Relaxed surfaces of AlRu2O6 (P321)

Miller indices refer to the conventional cell with roughly a = 8.5 Å, c = 4.3 Å. A slab's termination, or an adsorbate's site, needn't be the most stable one. Unless it was free, the lattice is the bulk crystal's, which may come from another functional.

A (11-21) slab (24 Al, 144 O and 48 Ru atoms), relaxed in r2SCAN with the first 86 atoms held:
216
Lattice="12.0949 0 0 0.0146 14.487 0 0 0 26.3958" pbc="T T F"
Al 10.42 2.406 10.994
Al 4.38 9.649 10.994
O 0.165 6.472 11.141
O 6.22 13.715 11.141
O 6.082 3.943 11.184
O 0.042 11.186 11.184
O 0.034 1.659 11.284
O 6.089 8.903 11.284
Ru 1.839 2.513 11.432
Ru 7.877 4.715 11.443
Ru 7.893 9.756 11.432
Ru 1.836 11.959 11.443
Ru 1.943 7.235 11.545
Ru 7.998 14.479 11.545
O 3.649 3.253 11.628
O 9.704 10.497 11.628
O 9.58 5.662 11.734
O 3.54 12.905 11.734
O 9.767 0.843 11.789
O 3.727 8.087 11.789
Ru 5.346 2.297 11.942
Ru 11.402 4.93 11.937
Ru 11.401 9.54 11.942
Ru 5.362 12.173 11.937
Ru 5.468 7.235 12.055
Ru 11.523 14.478 12.055
O 1.081 4.11 12.249
O 7.247 6.4 12.21
O 7.135 11.354 12.249
O 1.207 13.644 12.21
O 7.111 1.549 12.349
O 1.071 8.792 12.349
Al 8.905 7.235 12.476
Al 2.864 14.478 12.476
O 10.628 3.284 12.656
O 4.684 5.567 12.66
O 4.588 10.528 12.656
O 10.738 12.811 12.66
O 4.534 0.755 12.784
O 10.588 7.998 12.784
O 2.097 1.564 13.139
O 8.152 8.808 13.139
O 8.039 3.972 13.256
O 2.154 6.382 13.332
O 1.998 11.216 13.256
O 8.208 13.626 13.332
O 5.627 3.115 13.722
O 11.777 5.676 13.71
O 11.681 10.358 13.722
O 5.737 12.919 13.71
O 11.63 0.824 13.838
O 5.59 8.068 13.838
Al 7.34 2.403 14.017
Al 1.344 4.82 13.969
Al 1.3 9.646 14.017
Al 7.399 12.063 13.969
O 3.002 3.94 14.207
O 9.18 6.469 14.165
O 9.056 11.183 14.207
O 3.14 13.712 14.165
O 9.049 1.656 14.308
O 3.009 8.9 14.308
Ru 10.854 2.51 14.455
Ru 4.797 4.712 14.466
Ru 4.813 9.753 14.455
Ru 10.851 11.956 14.466
Ru 10.958 7.232 14.569
Ru 4.918 14.476 14.569
O 0.569 3.25 14.651
O 6.624 10.494 14.651
O 6.687 0.84 14.813
O 6.5 5.659 14.757
O 0.647 8.084 14.813
O 0.46 12.902 14.757
Ru 2.266 2.294 14.966
Ru 8.322 4.927 14.96
Ru 8.321 9.537 14.966
Ru 2.282 12.17 14.96
Ru 2.388 7.232 15.079
Ru 8.443 14.476 15.079
O 4.167 6.397 15.233
O 10.222 13.641 15.233
O 10.096 4.107 15.273
O 4.055 11.351 15.273
O 4.031 1.546 15.372
O 10.086 8.789 15.372
O 2.229 3.919 7.306
O 8.283 11.163 7.306
O 8.399 6.272 7.352
O 2.359 13.515 7.352
O 11.832 3.196 7.615
O 5.792 10.439 7.614
O 5.872 5.742 7.663
O 11.926 12.985 7.663
O 5.729 0.951 7.784
O 11.784 8.194 7.784
O 9.134 3.848 8.04
O 3.093 11.092 8.04
Al 1.379 2.503 8.119
Al 7.446 4.886 8.059
O 3.35 6.469 8.143
Al 7.433 9.746 8.119
Al 1.406 12.13 8.059
O 9.405 13.713 8.143
O 3.112 1.649 8.181
O 9.166 8.892 8.181
O 6.746 3.261 8.422
Ru 10.995 4.583 8.444
O 0.706 10.505 8.422
Ru 4.955 11.827 8.443
Ru 4.941 2.428 8.482
Ru 10.996 9.672 8.482
O 0.78 0.855 8.575
O 0.589 5.646 8.604
Ru 5.059 7.123 8.563
O 6.835 8.098 8.575
O 6.644 12.889 8.604
Ru 11.113 14.367 8.563
Ru 2.45 4.959 8.808
Ru 8.505 12.203 8.808
Ru 8.614 7.197 8.932
Ru 2.574 14.441 8.932
Ru 8.452 2.288 8.963
Ru 2.412 9.531 8.963
O 10.366 6.373 9.106
O 4.326 13.617 9.106
O 4.174 4.119 9.214
O 10.229 11.363 9.214
O 10.22 1.545 9.322
O 4.18 8.788 9.322
Al 12.019 7.189 9.373
Al 5.979 14.432 9.372
O 7.614 0.741 9.748
O 1.615 3.329 9.699
O 7.791 5.567 9.684
O 1.574 7.984 9.748
O 7.67 10.573 9.699
O 1.751 12.811 9.684
O 5.189 1.523 10.125
O 11.244 8.767 10.125
O 11.147 3.965 10.231
O 5.106 11.209 10.231
O 5.266 6.367 10.29
O 11.321 13.611 10.29
O 8.734 3.12 10.659
O 2.77 5.703 10.681
O 2.694 10.364 10.659
O 8.824 12.946 10.681
O 2.609 0.843 10.783
O 8.664 8.087 10.783
Al 4.387 4.809 10.951
Al 10.442 12.053 10.951
Al 5.811 7.2 15.499
Al 11.866 14.444 15.499
O 7.55 3.291 15.667
O 1.573 5.558 15.716
O 1.511 10.534 15.667
O 7.627 12.801 15.716
O 1.437 0.728 15.783
O 7.492 7.972 15.783
O 11.1 1.54 16.18
O 5.06 8.783 16.18
O 4.923 3.942 16.275
O 11.155 6.31 16.341
O 10.978 11.186 16.275
O 5.115 13.554 16.341
O 2.508 3.089 16.746
O 8.679 5.651 16.731
O 8.563 10.332 16.746
O 2.639 12.894 16.731
O 8.507 0.828 16.812
O 2.467 8.072 16.812
Al 4.221 2.383 17.108
Al 10.31 4.734 17.079
Al 10.276 9.627 17.108
Al 4.27 11.978 17.079
O 6.073 6.456 17.189
O 0.033 13.7 17.189
O 5.92 1.656 17.391
O 11.996 3.891 17.415
Ru 1.686 4.725 17.418
O 11.975 8.9 17.391
O 5.956 11.134 17.415
Ru 7.741 11.968 17.418
Ru 1.804 0.022 17.523
Ru 7.859 7.266 17.523
Ru 7.693 2.513 17.576
Ru 1.653 9.756 17.576
O 9.573 3.195 17.763
O 3.533 10.438 17.763
O 3.591 0.828 17.879
Ru 5.223 4.829 17.921
O 9.645 8.072 17.879
Ru 11.278 12.073 17.921
Ru 11.25 2.1 17.986
O 3.352 5.662 17.972
Ru 11.368 7.122 18.026
Ru 5.21 9.344 17.986
O 9.406 12.906 17.972
Ru 5.328 14.366 18.026
O 6.929 4.079 18.235
O 0.889 11.322 18.235
Al 8.749 0.074 18.412
O 0.871 1.386 18.367
O 1.066 6.344 18.368
Al 2.708 7.317 18.412
O 6.925 8.63 18.367
O 7.121 13.588 18.368
O 4.372 3.397 18.662
O 10.507 5.673 18.697
O 10.427 10.641 18.662
O 4.467 12.916 18.697
O 10.375 0.765 18.881
O 4.335 8.009 18.881
O 7.899 1.537 19.126
O 1.859 8.78 19.126

A (11-21) slab (24 Al, 144 O and 48 Ru atoms, net moment 2.4 μB), relaxed in r2SCAN with the first 88 atoms held:
216
Lattice="12.0949 0 0 0.0146 14.487 0 0 0 26.5128" pbc="T T F"
Al 10.42 2.406 11.111
Al 4.424 4.823 11.063
Al 4.38 9.649 11.111
Al 10.479 12.066 11.063
O 6.082 3.943 11.301
O 0.165 6.472 11.258
O 0.042 11.186 11.301
O 6.22 13.715 11.258
O 0.034 1.659 11.401
O 6.089 8.903 11.401
Ru 1.839 2.513 11.549
Ru 7.893 9.756 11.549
Ru 7.877 4.715 11.56
Ru 1.836 11.959 11.56
O 3.649 3.253 11.745
Ru 1.943 7.235 11.662
O 9.704 10.497 11.745
Ru 7.998 14.479 11.662
O 9.767 0.843 11.906
O 9.58 5.662 11.851
O 3.727 8.087 11.906
O 3.54 12.905 11.851
Ru 5.346 2.297 12.06
Ru 11.402 4.93 12.054
Ru 11.401 9.54 12.06
Ru 5.362 12.173 12.054
Ru 5.468 7.235 12.173
Ru 11.523 14.478 12.173
O 7.247 6.4 12.327
O 1.207 13.644 12.327
O 1.081 4.11 12.366
O 7.135 11.354 12.366
O 7.111 1.549 12.466
O 1.071 8.792 12.466
Al 8.905 7.235 12.593
Al 2.864 14.478 12.593
O 10.628 3.284 12.773
O 4.684 5.567 12.777
O 4.588 10.528 12.773
O 10.738 12.811 12.777
O 4.534 0.755 12.901
O 10.588 7.998 12.901
O 2.097 1.564 13.256
O 8.152 8.808 13.256
O 8.039 3.972 13.373
O 2.154 6.382 13.449
O 1.998 11.216 13.373
O 8.208 13.626 13.449
O 5.627 3.115 13.839
O 11.777 5.676 13.827
O 11.681 10.358 13.839
O 5.737 12.919 13.827
O 11.63 0.824 13.955
O 5.59 8.068 13.955
Al 7.34 2.403 14.134
Al 1.344 4.82 14.086
Al 1.3 9.646 14.134
Al 7.399 12.063 14.086
O 3.002 3.94 14.324
O 9.18 6.469 14.282
O 9.056 11.183 14.324
O 3.14 13.712 14.282
O 9.049 1.656 14.425
O 3.009 8.9 14.425
Ru 10.854 2.51 14.572
Ru 4.797 4.712 14.583
Ru 4.813 9.753 14.572
Ru 10.851 11.956 14.583
Ru 10.958 7.232 14.686
Ru 4.918 14.476 14.686
O 0.569 3.25 14.768
O 6.624 10.494 14.768
O 6.687 0.84 14.93
O 6.5 5.659 14.874
O 0.647 8.084 14.93
O 0.46 12.902 14.874
Ru 2.266 2.294 15.083
Ru 8.322 4.927 15.077
Ru 8.321 9.537 15.083
Ru 2.282 12.17 15.077
Ru 2.388 7.232 15.196
Ru 8.443 14.476 15.196
O 10.096 4.107 15.39
O 4.167 6.397 15.35
O 4.055 11.351 15.39
O 10.222 13.641 15.35
O 4.031 1.546 15.489
O 10.086 8.789 15.489
O 2.552 8.656 7.323
O 2.233 3.918 7.428
O 8.293 11.166 7.43
O 8.426 6.275 7.472
O 2.357 13.518 7.481
O 11.837 3.204 7.731
O 5.794 10.46 7.743
O 5.906 5.746 7.772
O 11.933 12.969 7.801
O 5.738 0.948 7.902
O 11.749 8.179 7.901
Al 1.381 2.503 8.231
O 9.142 3.85 8.156
Al 7.464 4.886 8.173
Al 7.434 9.753 8.239
Al 1.417 12.13 8.21
O 3.119 1.653 8.297
O 3.403 6.408 8.305
O 9.17 8.901 8.304
O 3.102 11.168 8.267
O 9.414 13.719 8.258
O 6.754 3.261 8.541
O 0.74 10.464 8.523
Ru 4.949 2.427 8.599
Ru 11.004 4.592 8.564
Ru 11.002 9.666 8.6
Ru 4.966 11.844 8.585
O 0.783 0.86 8.688
O 0.6 5.651 8.729
Ru 5.074 7.119 8.681
O 6.847 8.1 8.691
O 6.667 12.899 8.729
Ru 11.119 14.37 8.677
Ru 2.44 9.428 8.798
Ru 2.453 4.944 8.938
Ru 8.519 12.207 8.93
Ru 8.626 7.2 9.049
Ru 8.458 2.289 9.077
Ru 2.577 14.449 9.054
O 10.377 6.376 9.234
O 4.328 13.627 9.236
O 4.186 4.108 9.342
O 10.245 11.364 9.337
O 10.228 1.548 9.435
O 4.224 8.784 9.422
Al 12.036 7.2 9.499
Al 5.989 14.437 9.49
O 1.618 3.329 9.816
O 7.802 5.568 9.8
O 7.676 10.577 9.819
O 1.724 12.843 9.822
O 7.621 0.746 9.868
O 1.591 8.01 9.87
O 5.195 1.524 10.243
O 11.149 3.965 10.349
O 11.242 8.766 10.253
O 5.287 6.365 10.406
O 5.124 11.209 10.361
O 11.327 13.62 10.405
O 8.737 3.121 10.774
O 2.776 5.699 10.809
O 2.672 10.398 10.777
O 8.839 12.951 10.8
O 2.613 0.848 10.903
O 8.664 8.088 10.903
Al 5.808 7.204 15.618
Al 11.861 14.446 15.62
O 7.559 3.288 15.788
O 1.567 5.564 15.836
O 1.477 10.533 15.778
O 7.631 12.797 15.835
O 1.434 0.729 15.902
O 7.486 7.976 15.91
O 11.101 1.542 16.302
O 5.042 8.782 16.308
O 4.941 3.909 16.375
O 10.995 11.176 16.393
O 11.167 6.311 16.458
O 5.126 13.551 16.463
O 8.516 0.819 16.932
O 2.497 3.064 16.871
O 8.682 5.661 16.859
O 8.561 10.321 16.865
O 2.643 12.897 16.855
O 2.445 8.132 16.956
Al 4.231 2.362 17.22
Al 10.305 4.74 17.196
Al 10.271 9.636 17.235
Al 4.281 11.999 17.193
O 6.058 6.447 17.309
O 0.026 13.696 17.304
O 5.938 1.641 17.501
Ru 1.671 4.675 17.536
Ru 1.661 9.886 17.541
Ru 7.737 11.959 17.536
Ru 1.803 0.018 17.639
O 12.009 3.886 17.566
O 12.024 8.937 17.598
O 5.932 11.099 17.567
Ru 7.716 2.497 17.688
Ru 7.843 7.272 17.651
O 9.582 3.194 17.883
O 3.475 10.475 17.871
O 3.591 0.822 17.998
Ru 5.283 4.773 18.023
O 3.404 5.549 17.963
O 9.655 8.07 18
Ru 11.245 2.081 18.116
Ru 11.39 7.14 18.136
Ru 5.151 9.345 18.127
Ru 11.262 12.084 18.063
O 9.386 12.899 18.077
Ru 5.333 14.365 18.15
Al 2.816 7.142 18.348
O 6.98 4.07 18.363
O 0.898 11.354 18.376
Al 8.737 0.062 18.533
O 0.87 1.372 18.503
O 6.841 8.575 18.519
O 7.112 13.581 18.497
O 1.137 6.445 18.551
O 4.428 3.353 18.783
O 10.559 5.678 18.81
O 10.41 10.652 18.794
O 4.465 12.915 18.821
O 10.375 0.742 19.002
O 4.055 8.125 19.096
O 7.909 1.53 19.247

A (31-40) slab (18 Al, 108 O and 36 Ru atoms, net moment 1.9 μB), relaxed in r2SCAN with the first 64 atoms held:
162
Lattice="4.3158 0 0 0.0408 30.1874 0 0 0 27.6231" pbc="T T F"
O 1.011 8.991 11.488
O 3.244 24.827 11.453
O 1.142 29.148 11.46
O 1.018 19.081 11.602
Ru 2.167 13.113 11.764
Al 2.219 23.297 11.784
Ru 4.316 3.199 11.881
O 3.159 7.373 11.97
O 3.173 27.607 11.987
O 3.339 17.478 12.071
O 0.997 11.643 12.228
O 1.187 21.776 12.172
O 1.184 1.693 12.281
Ru 4.324 15.831 12.443
Al 2.127 5.883 12.462
O 3.335 20.154 12.638
Ru 2.189 26.04 12.567
O 3.205 0.172 12.662
O 3.34 10.177 12.657
O 1.121 14.311 12.941
O 1.204 24.407 12.923
O 1.103 4.415 13.008
Ru 2.169 8.688 13.058
Al 4.336 18.659 13.133
Ru 0.042 28.811 13.061
O 3.235 22.826 13.309
O 3.142 12.824 13.44
O 3.213 2.781 13.486
O 1.112 7.101 13.493
O 1.021 17.133 13.521
O 1.028 27.222 13.635
Al 2.189 1.251 13.817
Ru 2.177 21.254 13.797
Ru 4.326 11.34 13.914
O 3.142 5.561 14.02
O 3.169 15.515 14.003
O 3.349 25.62 14.104
O 1.197 29.917 14.205
O 1.195 9.834 14.314
O 1.007 19.784 14.261
Al 2.137 14.024 14.495
Ru 4.335 23.972 14.476
Ru 2.158 3.994 14.6
O 3.215 8.313 14.695
O 3.35 18.318 14.69
O 3.346 28.295 14.671
O 1.173 2.361 14.956
O 1.113 12.557 15.041
O 1.132 22.453 14.974
Ru 0.012 6.764 15.094
Ru 2.179 16.829 15.091
Al 4.346 26.8 15.166
O 3.204 0.78 15.342
O 3.223 10.922 15.519
O 1.122 15.243 15.526
O 3.152 20.966 15.473
O 1.031 25.274 15.554
O 0.997 5.176 15.668
Al 2.199 9.392 15.85
Ru 2.188 29.396 15.83
Ru 4.336 19.481 15.947
O 3.18 23.656 16.036
O 3.319 3.574 16.137
O 3.153 13.703 16.053
O 2.854 8.566 7.247
O 3.375 28.494 7.289
O 2.669 21.297 7.703
O 3.594 1.167 7.831
Ru 2.23 27.089 7.837
O 1.4 5.553 8.014
Al 2.16 7.124 8.021
O 3.22 11.3 7.988
O 1.067 25.694 8.181
Ru 4.267 29.744 8.412
Ru 2.268 9.81 8.545
O 3.189 3.721 8.62
O 3.267 14.037 8.608
O 3.391 24.051 8.648
Al 2.057 19.955 8.679
O 1.285 18.414 8.836
O 1.07 8.215 8.886
O 1.218 28.267 8.927
Ru 2.336 22.639 8.976
Al 4.214 2.335 9.116
Ru 4.205 12.552 9.055
O 3.32 6.526 9.234
O 1.059 0.897 9.424
O 3.083 16.637 9.374
O 3.206 26.782 9.433
O 0.998 21.145 9.454
Ru 2.193 4.889 9.61
O 1.034 10.959 9.554
Al 2.335 15.096 9.817
Ru 0.079 25.228 9.771
O 3.222 19.494 9.946
O 3.241 29.444 9.983
O 0.952 3.479 10.13
O 3.297 9.337 10.052
O 1.206 13.656 10.094
O 1.25 23.741 10.228
Ru 0.018 7.663 10.442
Ru 2.174 17.846 10.414
Al 2.16 27.931 10.485
O 3.329 11.986 10.638
O 3.202 22.221 10.645
O 3.328 2.001 10.661
O 1.159 16.218 10.832
O 1.151 6.176 10.867
Ru 2.14 0.554 11.032
O 1.141 26.451 10.966
Al 0.066 10.507 11.102
Ru 0.042 20.665 11.063
O 3.27 14.646 11.306
O 3.111 4.656 11.385
O 1.174 7.877 16.264
O 1.2 18.002 16.327
O 1.012 27.941 16.255
Ru 4.278 1.908 16.512
Al 2.184 22.18 16.482
Ru 2.178 12.164 16.594
O 3.309 6.283 16.717
O 3.366 26.492 16.74
O 3.201 16.477 16.785
O 1.125 10.533 16.946
O 1.072 0.395 16.988
Al 4.295 4.754 17.145
O 1.142 20.687 17.051
Ru 0.056 14.982 17.243
Ru 2.192 25.003 17.219
O 3.192 8.953 17.398
O 1.14 23.364 17.492
O 1.027 3.2 17.592
O 3.283 19.031 17.577
O 3.133 29.1 17.571
O 1.103 13.326 17.715
Al 2.118 17.543 17.835
Ru 0.17 27.669 17.936
Ru 2.157 7.378 17.959
O 3.195 21.769 18.001
O 3.181 1.554 18.093
O 3.2 11.649 18.161
O 1.089 16.11 18.23
O 0.997 5.841 18.26
O 1.191 26.167 18.326
Al 2.011 0.085 18.511
Ru 0.103 10.076 18.472
Ru 2.08 20.253 18.648
O 3.31 4.355 18.674
O 3.274 24.429 18.701
O 3.535 14.374 18.847
O 1.065 8.597 18.964
Al 4.284 12.794 18.959
Ru 4.328 22.941 18.967
O 1.048 28.819 19.058
Ru 2.07 2.872 19.154
O 1.526 18.599 19.205
O 3.164 6.895 19.522
O 1.05 21.525 19.642
O 0.692 11.358 19.746
O 1.476 1.25 19.79
Ru 4.308 5.481 19.846
O 1.139 4.073 20.314

A (0001) slab (18 Al, 108 O and 36 Ru atoms), relaxed in r2SCAN with the first 72 atoms held:
162
Lattice="8.4725 0 0 0 14.487 0 0 0 27.269" pbc="T T F"
O 8.41 1.566 11.427
O 2.878 6.401 11.42
O 5.628 6.472 11.41
O 4.174 8.81 11.427
O 7.115 13.645 11.42
O 1.391 13.716 11.41
O 1.331 3.943 11.531
O 7.061 4.111 11.531
O 0.111 6.385 11.526
O 5.568 11.186 11.531
O 2.825 11.355 11.531
O 4.348 13.628 11.526
O 2.886 1.55 11.611
O 5.641 1.659 11.6
O 4.181 3.974 11.587
O 7.123 8.793 11.611
O 1.405 8.903 11.6
O 8.418 11.218 11.587
Al 0 4.821 12.548
Al 4.236 12.065 12.548
Ru 1.359 2.296 12.586
Al 4.236 2.404 12.617
Ru 5.595 4.929 12.578
Ru 1.521 7.234 12.582
Ru 5.595 9.54 12.586
Al 0 9.648 12.617
Ru 1.359 12.173 12.578
Ru 5.758 14.478 12.582
O 4.348 0.841 13.639
O 2.825 3.114 13.634
O 5.568 3.283 13.633
O 8.418 3.251 13.578
O 1.405 5.566 13.565
O 7.123 5.675 13.554
O 0.111 8.084 13.639
O 7.061 10.358 13.634
O 1.331 10.526 13.633
O 4.181 10.495 13.578
O 5.641 12.809 13.565
O 2.886 12.919 13.554
O 7.115 0.824 13.744
O 4.174 5.659 13.737
O 2.878 8.067 13.744
O 8.41 12.903 13.737
O 1.391 0.753 13.755
O 5.628 7.997 13.755
Ru 7.01 2.508 14.732
Ru 2.773 4.711 14.749
Al 4.229 7.231 14.74
Ru 7.161 7.231 14.74
Ru 2.773 9.752 14.732
Ru 7.01 11.954 14.749
Ru 2.925 14.475 14.74
Al 8.465 14.475 14.74
O 8.41 1.56 15.743
O 2.878 6.395 15.736
O 5.628 6.466 15.726
O 4.174 8.804 15.743
O 7.115 13.639 15.736
O 1.391 13.71 15.726
O 1.331 3.937 15.847
O 7.061 4.105 15.847
O 0.111 6.378 15.842
O 5.568 11.18 15.847
O 2.825 11.349 15.847
O 4.348 13.622 15.842
O 2.886 1.544 15.927
O 5.641 1.653 15.916
O 4.181 3.968 15.903
O 7.123 8.787 15.927
O 1.405 8.897 15.916
O 8.418 11.212 15.903
O 0.954 3.555 7.147
O 5.19 10.798 7.147
O 6.974 4.425 7.152
O 0.453 6.255 7.158
O 2.738 11.668 7.152
O 4.689 13.499 7.158
O 5.668 1.533 7.277
O 2.884 1.6 7.295
O 4.33 4.038 7.258
O 1.431 8.776 7.277
O 7.121 8.843 7.295
O 0.093 11.282 7.258
Al 4.295 2.415 8.134
Al 0.058 9.658 8.134
Ru 1.522 2.31 8.223
Al 8.459 4.801 8.184
Ru 5.758 9.554 8.223
Al 4.223 12.045 8.184
Ru 5.677 0.03 8.271
Ru 5.614 4.822 8.258
Ru 1.44 7.274 8.271
Ru 1.378 12.066 8.258
O 1.464 5.472 9.216
O 7.135 5.767 9.204
O 5.7 12.716 9.216
O 2.899 13.011 9.204
O 4.321 0.862 9.296
O 2.874 3.132 9.253
O 5.578 3.249 9.306
O 8.355 3.256 9.277
O 0.085 8.106 9.296
O 7.111 10.376 9.254
O 1.342 10.493 9.306
O 4.119 10.499 9.277
O 1.359 0.765 9.402
O 7.129 0.834 9.43
O 4.143 5.68 9.398
O 5.596 8.008 9.402
O 2.893 8.077 9.43
O 8.379 12.924 9.398
Ru 7.037 2.51 10.404
Ru 2.753 4.736 10.418
Al 4.225 7.235 10.403
Ru 7.157 7.226 10.418
Ru 2.801 9.753 10.404
Ru 6.989 11.979 10.418
Ru 2.92 14.469 10.418
Al 8.462 14.478 10.403
Al 0 4.818 16.8
Al 4.237 12.061 16.8
Ru 1.361 2.291 16.901
Al 4.237 2.395 16.929
Ru 5.597 4.925 16.886
Ru 1.528 7.226 16.882
Ru 5.597 9.534 16.901
Al 0.001 9.638 16.929
Ru 1.361 12.169 16.886
Ru 5.764 14.469 16.882
O 8.439 3.289 17.918
O 1.35 5.569 17.936
O 7.134 5.6 17.908
O 4.203 10.533 17.918
O 2.897 12.843 17.908
O 5.586 12.813 17.936
O 4.346 0.84 17.995
O 2.829 3.091 17.985
O 5.57 3.263 17.988
O 0.109 8.083 17.995
O 7.066 10.335 17.985
O 1.334 10.506 17.988
O 7.075 0.617 18.167
O 1.253 0.872 18.168
O 4.372 5.702 18.171
O 2.839 7.861 18.167
O 5.489 8.116 18.168
O 0.135 12.945 18.171
Ru 7.084 2.398 18.883
Ru 2.81 4.822 18.901
Ru 7.057 7.217 18.906
Ru 2.848 9.642 18.883
Ru 7.046 12.065 18.901
Ru 2.821 14.461 18.906
Al 4.243 7.211 19.362
Al 0.007 14.455 19.362
O 7.984 1.568 20.207
O 3.098 6.011 20.227
O 5.867 6.85 20.214
O 3.748 8.812 20.207
O 7.334 13.255 20.227
O 1.631 14.094 20.214

A (10-12) slab (18 Al, 108 O and 36 Ru atoms, net moment 1.9 μB), relaxed in r2SCAN with the first 70 atoms held:
162
Lattice="8.4725 0 0 0 15.1104 0 0 0 28.1418" pbc="T T F"
O 5.628 8.943 11.635
O 2.878 8.879 11.665
O 2.886 0.624 11.848
Ru 7.01 4.867 11.813
O 0.111 8.893 11.771
O 5.641 0.522 11.89
Ru 5.595 12.219 11.887
Al 0 12.331 11.885
O 8.41 0.66 12.029
O 7.061 6.715 12.426
Ru 2.925 2.454 12.541
Al 8.465 2.454 12.541
O 1.331 6.554 12.474
O 4.181 6.6 12.518
Ru 1.521 10.009 12.541
O 4.181 13.418 12.564
O 1.331 13.464 12.608
O 7.061 13.302 12.656
O 8.41 4.247 13.053
O 2.886 4.284 13.234
O 5.641 4.386 13.192
Al 0 7.686 13.197
Ru 5.595 7.799 13.195
Ru 7.01 0.041 13.269
O 0.111 11.125 13.311
O 2.878 11.139 13.417
O 5.628 11.074 13.447
O 7.115 1.937 13.734
O 1.391 2.002 13.704
O 4.348 1.951 13.84
O 7.123 8.792 13.917
Ru 2.773 13.035 13.882
Ru 1.359 5.277 13.955
Al 4.236 5.39 13.953
O 1.405 8.69 13.959
O 4.174 8.829 14.098
O 5.568 14.723 14.543
O 2.825 14.884 14.495
Ru 5.758 3.067 14.61
O 8.418 6.476 14.633
Al 4.229 10.622 14.61
Ru 7.161 10.622 14.61
O 8.418 14.769 14.587
O 2.825 6.36 14.725
O 5.568 6.522 14.677
O 4.174 12.416 15.122
Al 4.236 0.745 15.266
Ru 1.359 0.857 15.264
Ru 2.773 8.209 15.338
O 7.123 12.452 15.303
O 1.405 12.554 15.261
O 4.348 4.183 15.38
O 1.391 4.133 15.516
O 7.115 4.197 15.485
O 2.878 10.106 15.803
O 5.628 10.17 15.773
O 0.111 10.119 15.909
O 5.641 1.749 16.028
O 2.886 1.851 15.986
Ru 7.01 6.094 15.951
Ru 5.595 13.446 16.024
Al 0 13.558 16.022
O 8.41 1.887 16.167
O 1.331 7.781 16.612
O 7.061 7.942 16.563
Ru 2.925 3.681 16.679
Al 8.465 3.681 16.679
O 4.181 7.827 16.656
Ru 1.521 11.236 16.679
O 4.181 14.644 16.702
O 7.33 2.113 6.939
O 1.582 1.292 7.208
O 0.701 7.767 7.536
O 7.972 14.486 7.738
Ru 7.083 3.641 7.861
Al 8.434 1.152 8.11
O 7.036 5.62 8.147
O 1.151 5.202 8.305
O 4.359 5.387 8.364
Ru 2.797 1.28 8.551
Ru 1.361 8.964 8.634
O 0.045 2.889 8.916
O 2.867 3.131 9.008
O 5.617 3.14 8.986
Al 0.044 6.482 8.981
Ru 5.581 6.498 9.125
O 8.459 9.98 9.142
O 2.93 9.931 9.176
Ru 7.077 14.042 9.244
O 5.702 9.752 9.287
O 7.051 0.843 9.435
O 1.25 0.586 9.509
O 7.161 7.607 9.611
O 4.333 0.709 9.657
Ru 1.324 4.097 9.761
Al 4.204 4.179 9.78
O 1.38 7.464 9.875
O 4.157 7.593 9.914
Ru 2.74 11.797 9.929
O 2.852 13.67 10.328
Al 4.271 9.366 10.414
Ru 7.106 9.432 10.402
O 5.565 13.488 10.368
O 8.464 13.463 10.391
Ru 5.764 1.857 10.479
O 2.81 5.161 10.538
O 8.37 5.27 10.451
O 5.572 5.26 10.551
O 4.264 11.162 10.91
O 1.364 11.298 11.092
O 7.125 11.27 11.132
Al 4.243 14.643 11.139
Ru 1.359 14.74 11.128
O 4.33 2.972 11.212
Ru 2.76 6.994 11.212
O 7.102 2.978 11.341
O 1.408 2.896 11.377
O 1.336 14.69 16.748
O 7.055 14.515 16.802
O 8.403 5.468 17.226
O 5.713 5.655 17.32
Ru 7.011 1.283 17.397
O 2.903 5.474 17.443
Al 8.434 8.909 17.365
Ru 5.574 8.985 17.382
O 0.091 12.338 17.442
O 5.554 12.292 17.583
O 2.845 12.315 17.69
O 7.126 3.162 17.865
O 1.4 3.274 17.867
O 4.295 3.128 18.021
Ru 1.339 6.563 18.026
Al 4.279 6.612 18.125
O 7.12 9.99 18.09
Ru 2.699 14.212 18.116
O 1.357 9.943 18.154
O 4.208 10.127 18.176
O 5.612 0.866 18.727
O 2.887 0.988 18.686
O 8.364 0.953 18.728
Ru 5.659 4.231 18.749
Ru 7.026 11.859 18.651
O 0.112 7.677 18.775
O 5.419 7.892 18.818
O 2.788 7.504 18.912
Al 4.191 11.85 18.942
Ru 2.802 9.442 19.302
Ru 1.499 2.012 19.448
O 4.142 13.63 19.351
O 1.415 13.882 19.377
O 4.584 5.47 19.518
O 7.207 13.58 19.45
Al 4.284 1.991 19.602
O 5.749 11.492 19.899
Al 0.009 14.813 20.03
O 5.651 3.093 20.149
O 2.826 2.945 20.227
O 3.057 10.985 20.178
Ru 5.657 14.725 20.164
O 4.432 0.706 20.915
O 1.115 0.926 20.852
O 7.1 0.108 21.171
